Relaxed crystal structures

Ti4ZnGe7 (I-4m2), relaxed in r2SCAN:
{"group": "I-4m2", "cell": {"a": 3.657, "c": 28.493}, "sites": [["Ti", "4e", 0, 0, 0.1777], ["Ti", "4f", 0, 0.5, 0.0758], ["Zn", "2a", 0, 0, 0], ["Ge", "2b", 0, 0, 0.5], ["Ge", "2c", 0, 0.5, 0.25], ["Ge", "2d", 0, 0.5, 0.75], ["Ge", "4e", 0, 0, 0.3471], ["Ge", "4f", 0, 0.5, 0.588]]}

Nd3CuGe2 (Pnma), relaxed in r2SCAN:
{"group": "Pnma", "cell": {"a": 11.874, "b": 4.284, "c": 11.821}, "sites": [["Nd", "4c", 0.056, 0.25, 0.1243], ["Nd", "4c", 0.2074, 0.25, 0.8067], ["Nd", "4c", 0.3759, 0.25, 0.0631], ["Cu", "4c", 0.1288, 0.25, 0.371], ["Ge", "4c", 0.3074, 0.25, 0.4949], ["Ge", "4c", 0.4735, 0.25, 0.8202]]}

Hf4NiGe4 (C2/m), relaxed in r2SCAN:
{"group": "C2/m", "cell": {"a": 9.915, "b": 3.852, "c": 16.757, "beta": 105.4}, "sites": [["Hf", "4i", 0.1648, 0, 0.0571], ["Hf", "4i", 0.9401, 0, 0.1787], ["Hf", "4i", 0.2719, 0, 0.2934], ["Hf", "4i", 0.0311, 0, 0.4072], ["Ni", "4i", 0.7462, 0, 0.4147], ["Ge", "4i", 0.436, 0, 0.0603], ["Ge", "4i", 0.6692, 0, 0.176], ["Ge", "4i", 0.5499, 0, 0.2974], ["Ge", "4i", 0.3618, 0, 0.4686]]}

Ti4ZnGe7 (I-4m2), relaxed in LDA:
{"group": "I-4m2", "cell": {"a": 3.603, "c": 27.905}, "sites": [["Ti", "4e", 0, 0, 0.1774], ["Ti", "4f", 0, 0.5, 0.0761], ["Zn", "2a", 0, 0, 0], ["Ge", "2b", 0, 0, 0.5], ["Ge", "2c", 0, 0.5, 0.25], ["Ge", "2d", 0, 0.5, 0.75], ["Ge", "4e", 0, 0, 0.3465], ["Ge", "4f", 0, 0.5, 0.5877]]}
